Relaxed structures: Co

Biaxial strain was applied to pure Co in the (110) plane. Positive strain is tensile. The atoms and the rest of the lattice relaxed, so that the only stress is the imposed one.

Co (P4132), spin-polarized, relaxed in r2SCAN:
{"group": "P4_132", "cell": {"a": 6.02}, "sites": [["Co", "8c", 0.0558, 0.0558, 0.0558], ["Co", "12d", 0.0509, 0.875, 0.6991]]}

Co (P4132), -1.5% biaxial strain in the (110) plane, spin-polarized, relaxed in PBEsol:
{"group": "C222_1", "cell": {"a": 8.306, "b": 8.55, "c": 5.873}, "sites": [["Co", "4a", 0.0501, 0, 0], ["Co", "4b", 0, 0.4491, 0.75], ["Co", "8c", 0.0871, 0.2848, 0.0741], ["Co", "8c", 0.1258, 0.1819, 0.6813], ["Co", "8c", 0.1818, 0.376, 0.4331], ["Co", "8c", 0.2122, 0.0883, 0.3243]]}

Co (P4132), -1.5% biaxial strain in the (110) plane, spin-polarized, relaxed in r2SCAN:
{"group": "C222_1", "cell": {"a": 8.386, "b": 8.64, "c": 5.93}, "sites": [["Co", "4a", 0.0499, 0, 0], ["Co", "4b", 0, 0.4497, 0.75], ["Co", "8c", 0.0869, 0.2844, 0.0742], ["Co", "8c", 0.126, 0.1807, 0.6807], ["Co", "8c", 0.1807, 0.3758, 0.4322], ["Co", "8c", 0.2123, 0.0888, 0.3244]]}

Co (P4132), -3% biaxial strain in the (110) plane, spin-polarized, relaxed in PBEsol:
{"group": "C222_1", "cell": {"a": 8.18, "b": 8.683, "c": 5.784}, "sites": [["Co", "4a", 0.0492, 0, 0], ["Co", "4b", 0, 0.4497, 0.75], ["Co", "8c", 0.0863, 0.2826, 0.0741], ["Co", "8c", 0.1267, 0.1822, 0.6805], ["Co", "8c", 0.1818, 0.3773, 0.4342], ["Co", "8c", 0.2115, 0.0884, 0.3246]]}

Co (P4132), -3% biaxial strain in the (110) plane, spin-polarized, relaxed in r2SCAN:
{"group": "C222_1", "cell": {"a": 8.258, "b": 8.784, "c": 5.84}, "sites": [["Co", "4a", 0.0489, 0, 0], ["Co", "4b", 0, 0.4509, 0.75], ["Co", "8c", 0.0862, 0.2824, 0.074], ["Co", "8c", 0.1268, 0.181, 0.6802], ["Co", "8c", 0.1808, 0.3768, 0.4336], ["Co", "8c", 0.2116, 0.0899, 0.3243]]}

Co (P4132), -4.5% biaxial strain in the (110) plane, spin-polarized, relaxed in PBEsol:
{"group": "C222_1", "cell": {"a": 8.053, "b": 8.834, "c": 5.695}, "sites": [["Co", "4a", 0.0481, 0, 0], ["Co", "4b", 0, 0.4507, 0.75], ["Co", "8c", 0.0857, 0.2803, 0.0741], ["Co", "8c", 0.1275, 0.1829, 0.6794], ["Co", "8c", 0.1816, 0.3788, 0.435], ["Co", "8c", 0.2112, 0.0884, 0.3247]]}

Co (P4132), -4.5% biaxial strain in the (110) plane, spin-polarized, relaxed in r2SCAN:
{"group": "C222_1", "cell": {"a": 8.131, "b": 8.967, "c": 5.749}, "sites": [["Co", "4a", 0.0474, 0, 0], ["Co", "4b", 0, 0.4531, 0.75], ["Co", "8c", 0.0855, 0.2815, 0.0734], ["Co", "8c", 0.1274, 0.1823, 0.6791], ["Co", "8c", 0.1815, 0.3783, 0.4347], ["Co", "8c", 0.2103, 0.0915, 0.3234]]}

Co (P4132), -4.5% biaxial strain in the (110) plane, other dimensions held, spin-polarized, relaxed in PBEsol:
{"group": "C222_1", "cell": {"a": 8.053, "b": 8.433, "c": 5.695}, "sites": [["Co", "4a", 0.049, 0, 0], ["Co", "4b", 0, 0.4504, 0.75], ["Co", "8c", 0.0864, 0.284, 0.0749], ["Co", "8c", 0.1263, 0.1826, 0.6813], ["Co", "8c", 0.1822, 0.3767, 0.4341], ["Co", "8c", 0.2116, 0.0878, 0.3253]]}

Co (P4132), -4.5% biaxial strain in the (110) plane, other dimensions held, spin-polarized, relaxed in r2SCAN:
{"group": "C222_1", "cell": {"a": 8.131, "b": 8.514, "c": 5.749}, "sites": [["Co", "4a", 0.0493, 0, 0], ["Co", "4b", 0, 0.4506, 0.75], ["Co", "8c", 0.0864, 0.2836, 0.0746], ["Co", "8c", 0.1264, 0.1814, 0.6809], ["Co", "8c", 0.1812, 0.3764, 0.4333], ["Co", "8c", 0.2118, 0.0887, 0.325]]}
